Relaxed surfaces of Ba2Ca13Pt6In3 (C2/m)

Miller indices refer to the conventional cell with roughly a = 26.3 Å, b = 11.1 Å, c = 9.1 Å, beta = 94.8°. A slab's termination, or an adsorbate's site, needn't be the most stable one. Unless it was free, the lattice is the bulk crystal's, which may come from another functional.

A (100) slab with Ba6Ca7In3Pt6 beyond the crystal's formula (Ba12Ca46In12Pt24), relaxed in PBEsol:
94
Lattice="9.1568 0 0 0 11.1501 0 0 0 41.1947" pbc="T T F"
Ba 1.068 0 7.748
Ba 5.862 2.138 8.174
Ba 5.862 9.013 8.174
Pt 3.786 0 8.756
Ba 2.082 5.575 8.856
In 9.063 2.774 9.71
In 9.063 8.376 9.71
Pt 4.669 4.215 9.926
Pt 4.669 6.935 9.926
Ca 7.296 5.575 10.041
Pt 5.472 0 10.828
Ca 3.015 1.955 10.752
Ca 3.015 9.195 10.752
Ca 8.353 0 11.354
Ca 6.274 2.747 11.844
Ca 6.274 8.403 11.844
Ca 4.22 5.575 12.435
Ca 0.339 3.696 12.856
Ca 0.339 7.455 12.856
Pt 7.128 5.575 12.954
Ca 5.307 0 13.706
Pt 8 1.4 14.012
In 3.395 2.779 14.026
In 3.395 8.371 14.026
Pt 8 9.75 14.012
Ca 1.505 0 14.295
Pt 8.817 5.575 15.127
Ca 6.474 3.658 15.159
Ca 6.474 7.492 15.159
Ca 2.494 5.575 15.708
Ca 0.513 2.77 16.185
Ca 0.513 8.38 16.185
Ca 7.633 0 16.626
Pt 1.374 0 17.25
Ca 3.733 1.85 17.151
Ca 3.733 9.3 17.151
Ca 8.721 5.575 18.064
In 6.923 2.712 18.348
Pt 2.139 4.155 18.345
Pt 2.139 6.995 18.345
In 6.923 8.439 18.348
Ba 4.962 5.575 18.55
Pt 3.115 0 19.412
Ca 0.696 1.871 19.529
Ca 0.696 9.28 19.529
Ca 6.168 0 20.132
Ba 3.994 2.788 20.597
Ba 3.994 8.363 20.597
Ca 1.819 5.575 21.063
Ca 7.291 3.704 21.666
Ca 7.291 7.446 21.666
Pt 4.872 5.575 21.783
Ba 3.025 0 22.645
In 1.064 2.864 22.847
In 1.064 8.287 22.847
Pt 5.848 1.42 22.85
Pt 5.848 9.73 22.85
Ca 8.423 0 23.13
Pt 6.614 5.575 23.945
Ca 4.254 3.725 24.044
Ca 4.254 7.425 24.044
Ca 0.354 5.575 24.569
Ca 7.475 2.805 25.009
Ca 7.475 8.345 25.009
Ca 5.493 0 25.486
Ca 1.514 1.917 26.036
Ca 1.514 9.233 26.036
Pt 8.327 0 26.068
Ca 6.482 5.575 26.899
In 4.593 2.796 27.168
Pt 9.144 4.175 27.183
Pt 9.144 6.975 27.183
In 4.593 8.354 27.168
Ca 2.681 5.575 27.488
Pt 0.86 0 28.241
Ca 7.649 1.88 28.339
Ca 7.649 9.271 28.339
Ca 3.767 0 28.759
Ca 1.713 2.828 29.351
Ca 1.713 8.322 29.351
Ca 8.791 5.575 29.841
Ca 4.972 3.62 30.443
Pt 2.516 5.575 30.367
Ca 4.972 7.53 30.443
Ca 0.691 0 31.154
Pt 3.318 1.36 31.269
Pt 3.318 9.79 31.269
In 8.081 2.801 31.485
In 8.081 8.349 31.485
Ba 5.906 0 32.339
Pt 4.202 5.575 32.439
Ba 2.126 3.437 33.021
Ba 2.126 7.713 33.021
Ba 6.919 5.575 33.447

A (100) slab with Ba4Ca9In3Pt6 beyond the crystal's formula (Ba10Ca48In12Pt24), relaxed in PBEsol:
94
Lattice="9.1568 0 0 0 11.1501 0 0 0 41.1947" pbc="T T F"
Ba 1.083 0.025 7.75
Ba 5.872 9.069 8.177
Ca 5.915 2.011 8.595
Pt 3.799 0.043 8.752
Ba 2.124 5.542 8.841
In 9.009 2.754 9.707
In 9.071 8.365 9.699
Pt 4.69 4.187 9.932
Pt 4.671 6.932 9.923
Ca 7.279 5.55 10.008
Ca 3.011 1.965 10.744
Ca 3.024 9.2 10.737
Pt 5.469 0.005 10.841
Ca 8.34 11.147 11.357
Ca 6.281 8.387 11.838
Ca 6.26 2.763 11.902
Ca 4.217 5.576 12.428
Ca 0.344 7.453 12.849
Ca 0.332 3.695 12.853
Pt 7.128 5.579 12.95
Ca 5.309 11.139 13.72
Pt 8.001 1.4 14.024
In 3.393 2.778 14.026
In 3.393 8.37 14.025
Pt 8.002 9.747 14.013
Ca 1.507 11.149 14.292
Pt 8.819 5.575 15.124
Ca 6.479 3.667 15.179
Ca 6.474 7.491 15.157
Ca 2.497 5.574 15.706
Ca 0.517 2.77 16.184
Ca 0.514 8.379 16.182
Ca 7.637 0 16.63
Pt 1.376 -0.001 17.249
Ca 3.734 1.85 17.151
Ca 3.735 9.298 17.15
Ca 8.722 5.575 18.063
Pt 2.14 4.155 18.344
Pt 2.14 6.994 18.344
In 6.924 8.439 18.347
In 6.923 2.711 18.354
Ba 4.963 5.577 18.554
Pt 3.117 -0.001 19.411
Ca 0.697 1.87 19.527
Ca 0.697 9.278 19.527
Ca 6.169 11.149 20.133
Ba 3.994 2.788 20.597
Ba 3.994 8.363 20.597
Ca 1.819 5.576 21.062
Ca 7.291 3.705 21.667
Ca 7.291 7.447 21.667
Pt 4.871 5.576 21.784
Ba 3.025 11.149 22.641
In 1.065 2.864 22.841
In 1.063 8.287 22.848
Pt 5.847 1.42 22.85
Pt 5.848 9.731 22.851
Ca 8.422 0 23.132
Pt 6.611 5.576 23.946
Ca 4.253 3.725 24.044
Ca 4.253 7.428 24.044
Ca 0.35 5.575 24.564
Ca 7.47 2.805 25.011
Ca 7.473 8.347 25.013
Ca 5.49 0.001 25.489
Ca 1.509 1.908 26.016
Ca 1.514 9.235 26.037
Pt 8.325 0 26.071
Ca 6.481 5.576 26.903
In 4.595 2.797 27.169
Pt 9.143 4.175 27.17
Pt 9.142 6.978 27.182
In 4.594 8.355 27.17
Ca 2.678 5.587 27.475
Pt 0.859 11.146 28.245
Ca 7.655 1.88 28.342
Ca 7.644 9.273 28.346
Ca 3.771 -0.001 28.767
Ca 1.728 2.812 29.293
Ca 1.707 8.338 29.357
Ca 8.805 5.578 29.838
Pt 2.518 5.57 30.353
Ca 4.976 3.61 30.451
Ca 4.964 7.525 30.457
Ca 0.708 0.025 31.186
Pt 3.298 1.388 31.262
Pt 3.317 9.794 31.272
In 8.136 2.821 31.488
In 8.073 8.36 31.496
Ba 5.864 0.033 32.354
Pt 4.188 5.532 32.443
Ca 2.073 3.564 32.6
Ba 2.116 7.656 33.018
Ba 6.905 5.55 33.445

A (100) slab with Ba2Ca2 beyond the crystal's formula (Ba6Ca28In6Pt12), relaxed in PBEsol:
52
Lattice="9.1568 0 0 0 11.1501 0 0 0 29.8859" pbc="T T F"
Ba 4.093 3.068 7.97
Ba 4.093 8.082 7.97
Ca 6.666 0 8.134
Ca 1.903 5.575 9.362
Ca 7.387 3.748 9.537
Pt 4.851 5.575 9.508
Ca 7.387 7.402 9.537
Ba 3.117 0 10.183
Pt 5.862 1.467 10.405
Pt 5.862 9.683 10.405
In 1.145 2.808 10.613
In 1.145 8.342 10.613
Ca 8.471 0 11.037
Ca 4.256 3.673 11.712
Pt 6.592 5.575 11.698
Ca 4.256 7.477 11.712
Ca 0.291 5.575 12.404
Ca 7.441 2.785 12.809
Ca 7.441 8.365 12.809
Ca 5.43 0 13.21
Ca 1.532 1.885 13.772
Ca 1.532 9.265 13.772
Pt 8.291 0 13.881
Ca 6.468 5.575 14.669
In 4.578 2.772 14.943
Pt 0 4.149 14.943
Pt 0 7.001 14.943
In 4.578 8.378 14.943
Ca 2.689 5.575 15.217
Pt 0.865 0 16.005
Ca 7.625 1.885 16.114
Ca 7.625 9.265 16.114
Ca 3.727 0 16.676
Ca 1.716 2.785 17.077
Ca 1.716 8.365 17.077
Ca 8.866 5.575 17.481
Ca 4.901 3.673 18.174
Pt 2.565 5.575 18.188
Ca 4.901 7.477 18.174
Ca 0.686 0 18.848
In 8.012 2.808 19.273
In 8.012 8.342 19.273
Pt 3.295 1.467 19.481
Pt 3.295 9.683 19.481
Ba 6.04 0 19.703
Ca 1.769 3.748 20.349
Ca 1.769 7.402 20.349
Pt 4.306 5.575 20.378
Ca 7.254 5.575 20.524
Ca 2.491 0 21.752
Ba 5.064 3.068 21.915
Ba 5.064 8.082 21.915

A (100) slab with Ba2Ca11In3Pt6 beyond the crystal's formula (Ba8Ca50In12Pt24), relaxed in PBEsol:
94
Lattice="9.1568 0 0 0 11.1501 0 0 0 41.1947" pbc="T T F"
Ba 1.092 0 7.746
Ca 5.92 1.964 8.594
Ca 5.92 9.186 8.594
Pt 3.811 0 8.747
Ba 2.17 5.575 8.822
In 9.015 2.763 9.696
In 9.015 8.387 9.696
Pt 4.695 4.189 9.926
Pt 4.695 6.961 9.926
Ca 7.265 5.575 9.977
Ca 3.019 1.96 10.726
Ca 3.019 9.19 10.726
Pt 5.464 0 10.854
Ca 8.327 0 11.361
Ca 6.266 2.778 11.894
Ca 6.266 8.372 11.894
Ca 4.214 5.575 12.418
Ca 0.337 3.697 12.847
Ca 0.337 7.453 12.847
Pt 7.129 5.575 12.947
Ca 5.311 0 13.734
Pt 8.002 1.403 14.025
In 3.392 2.779 14.024
In 3.392 8.371 14.024
Pt 8.002 9.747 14.025
Ca 1.508 0 14.289
Pt 8.82 5.575 15.123
Ca 6.478 3.668 15.176
Ca 6.478 7.482 15.176
Ca 2.5 5.575 15.703
Ca 0.518 2.772 16.181
Ca 0.518 8.378 16.181
Ca 7.641 0 16.635
Pt 1.379 0 17.248
Ca 3.736 1.852 17.15
Ca 3.736 9.298 17.15
Ca 8.723 5.575 18.061
Pt 2.141 4.155 18.343
Pt 2.141 6.995 18.343
In 6.924 2.711 18.353
In 6.924 8.439 18.353
Ba 4.963 5.575 18.558
Pt 3.118 0 19.41
Ca 0.698 1.871 19.526
Ca 0.698 9.279 19.526
Ca 6.169 0 20.134
Ba 3.994 2.788 20.597
Ba 3.994 8.363 20.597
Ca 1.819 5.575 21.061
Ca 7.29 3.704 21.669
Ca 7.29 7.446 21.669
Pt 4.87 5.575 21.785
Ba 3.024 0 22.637
In 1.063 2.864 22.842
In 1.063 8.286 22.842
Pt 5.847 1.42 22.852
Pt 5.847 9.731 22.852
Ca 8.422 0 23.134
Pt 6.608 5.575 23.947
Ca 4.252 3.723 24.045
Ca 4.252 7.427 24.045
Ca 0.346 5.575 24.56
Ca 7.469 2.803 25.014
Ca 7.469 8.347 25.014
Ca 5.488 0 25.491
Ca 1.51 1.907 26.018
Ca 1.51 9.243 26.018
Pt 8.325 0 26.072
Ca 6.48 5.575 26.906
In 4.595 2.796 27.171
Pt 9.142 4.172 27.17
Pt 9.142 6.978 27.17
In 4.595 8.354 27.171
Ca 2.677 5.575 27.461
Pt 0.858 0 28.248
Ca 7.65 1.878 28.348
Ca 7.65 9.272 28.348
Ca 3.774 0 28.776
Ca 1.721 2.797 29.301
Ca 1.721 8.353 29.301
Ca 8.818 5.575 29.834
Pt 2.523 5.575 30.341
Ca 4.968 3.615 30.469
Ca 4.968 7.535 30.469
Ca 0.722 0 31.218
Pt 3.292 1.386 31.269
Pt 3.292 9.764 31.269
In 8.129 2.812 31.499
In 8.129 8.338 31.499
Ba 5.818 0 32.373
Pt 4.176 5.575 32.448
Ca 2.068 3.611 32.601
Ca 2.068 7.539 32.601
Ba 6.896 5.575 33.449

A (100) slab with Ba6Ca26In2Pt12 beyond the crystal's formula (Ba10Ca52In8Pt24), relaxed in PBEsol:
94
Lattice="9.1568 0 0 0 11.1501 0 0 0 43.0461" pbc="T T F"
Ca 5.862 0 8.135
Ba 3.366 3.42 8.361
Ba 3.366 7.73 8.361
Ca 7.129 3.701 9.43
Ca 7.129 7.449 9.43
Pt 4.923 5.575 9.643
Ba 2.932 0 10.539
Pt 5.551 1.583 10.453
Pt 5.551 9.567 10.453
Ca 8.043 0 10.874
Pt 6.781 5.575 11.691
Ca 4.332 3.776 11.906
Ca 4.332 7.374 11.906
Ca 0.471 5.575 12.25
Ca 7.445 2.799 12.817
Ca 7.445 8.351 12.817
Ca 5.424 0 13.231
Pt 8.326 0 13.75
Ca 1.517 1.872 13.858
Ca 1.517 9.278 13.858
Ca 6.544 5.575 14.643
Pt 0.04 4.176 14.857
Pt 0.04 6.974 14.857
In 4.585 2.765 14.966
In 4.585 8.385 14.966
Ca 2.698 5.575 15.241
Pt 0.817 0 16.039
Ca 7.662 1.901 16.077
Ca 7.662 9.249 16.077
Ca 3.668 0 16.607
Ca 1.69 2.816 17.139
Ca 1.69 8.335 17.139
Ca 8.822 5.575 17.544
Ca 4.91 3.722 18.087
Ca 4.91 7.428 18.087
Pt 2.553 5.575 18.187
Ca 0.725 0 18.993
Pt 3.303 1.414 19.264
In 8.093 2.869 19.265
In 8.093 8.281 19.265
Pt 3.303 9.736 19.264
Ba 6.128 0 19.464
Pt 4.289 5.575 20.348
Ca 1.868 3.706 20.469
Ca 1.868 7.444 20.469
Ca 7.344 5.575 21.056
Ba 5.163 2.788 21.523
Ba 5.163 8.363 21.523
Ca 2.982 0 21.99
Ca 8.458 1.869 22.577
Ca 8.458 9.281 22.577
Pt 6.037 0 22.698
Ba 4.198 5.575 23.582
In 2.233 2.706 23.781
Pt 7.023 4.161 23.782
Pt 7.023 6.989 23.782
In 2.233 8.444 23.781
Ca 0.444 5.575 24.053
Pt 7.773 0 24.86
Ca 5.416 1.853 24.959
Ca 5.416 9.297 24.959
Ca 1.504 0 25.502
Ca 8.636 2.759 25.907
Ca 8.636 8.391 25.907
Ca 6.658 5.575 26.44
Ca 2.664 3.674 26.969
Pt 0.353 5.575 27.007
Ca 2.664 7.476 26.969
Ca 7.628 0 27.805
In 5.741 2.81 28.08
In 5.741 8.34 28.08
Pt 1.13 1.399 28.189
Pt 1.13 9.751 28.189
Ca 3.782 0 28.403
Ca 8.809 3.703 29.188
Ca 8.809 7.447 29.188
Pt 2 5.575 29.296
Ca 4.902 5.575 29.815
Ca 2.881 2.776 30.229
Ca 2.881 8.374 30.229
Ca 0.698 0 30.796
Ca 5.994 1.799 31.14
Ca 5.994 9.351 31.14
Pt 3.545 0 31.355
Ca 2.284 5.575 32.172
Ba 7.395 5.575 32.508
Pt 4.775 3.992 32.593
Pt 4.775 7.159 32.593
Pt 5.403 0 33.403
Ca 3.197 1.874 33.616
Ca 3.197 9.276 33.616
Ba 6.961 2.155 34.685
Ba 6.961 8.995 34.685
Ca 4.464 5.575 34.911

A (100) slab with Ba10Ca12In4Pt8 beyond the crystal's formula (Ba14Ca38In10Pt20), relaxed in PBEsol:
82
Lattice="9.1568 0 0 0 11.1501 0 0 0 37.7564" pbc="T T F"
Ba 8.594 2.531 7.635
Ba 8.594 8.619 7.635
Ba 6.33 5.575 8.216
Pt 0.173 5.575 8.891
Ca 2.574 3.809 8.982
Ca 2.574 7.341 8.982
Ba 3.64 0 9.287
Pt 0.931 1.388 9.985
In 5.725 2.768 10.017
In 5.725 8.382 10.017
Pt 0.931 9.762 9.985
Ca 7.468 0 10.279
Pt 1.962 5.575 11.122
Ca 8.697 3.694 11.172
Ca 8.697 7.456 11.172
Ca 4.974 5.575 11.856
Ba 2.886 2.653 12.223
Ba 2.886 8.497 12.223
Ca 0.752 0 12.822
Ca 6.119 1.868 13.394
Ca 6.119 9.282 13.394
Pt 3.708 0 13.535
Ba 1.878 5.575 14.279
In 9.056 2.717 14.525
In 9.056 8.433 14.525
Pt 4.68 4.154 14.558
Pt 4.68 6.996 14.558
Ca 7.26 5.575 14.841
Pt 5.447 0 15.673
Ca 3.074 1.858 15.734
Ca 3.074 9.292 15.734
Ca 8.34 0 16.25
Ca 6.302 2.775 16.71
Ca 6.302 8.375 16.71
Ca 4.301 5.575 17.212
Ca 0.341 3.67 17.728
Ca 0.341 7.48 17.728
Pt 7.151 5.575 17.785
Ca 5.311 0 18.589
Pt 7.987 1.397 18.878
In 3.409 2.8 18.878
In 3.409 8.35 18.878
Pt 7.987 9.753 18.878
Ca 1.507 0 19.168
Ca 6.477 3.67 20.029
Pt 8.824 5.575 19.972
Ca 6.477 7.48 20.029
Ca 2.518 5.575 20.544
Ca 0.517 2.775 21.046
Ca 0.517 8.375 21.046
Ca 7.635 0 21.506
Ca 3.744 1.858 22.022
Ca 3.744 9.292 22.022
Pt 1.371 0 22.083
Ca 8.715 5.575 22.916
In 6.919 2.717 23.231
Pt 2.138 4.154 23.198
Pt 2.138 6.996 23.198
In 6.919 8.433 23.231
Ba 4.94 5.575 23.477
Pt 3.11 0 24.221
Ca 0.7 1.868 24.363
Ca 0.7 9.282 24.363
Ca 6.067 0 24.934
Ba 3.932 2.653 25.533
Ba 3.932 8.497 25.533
Ca 1.844 5.575 25.901
Ca 7.278 3.694 26.584
Pt 4.856 5.575 26.634
Ca 7.278 7.456 26.584
Ca 8.507 0 27.477
In 1.093 2.768 27.739
In 1.093 8.382 27.739
Pt 5.887 1.388 27.771
Pt 5.887 9.762 27.771
Ba 3.178 0 28.469
Ca 4.244 3.809 28.774
Ca 4.244 7.341 28.774
Pt 6.646 5.575 28.865
Ba 0.488 5.575 29.54
Ba 7.381 2.531 30.122
Ba 7.381 8.619 30.122
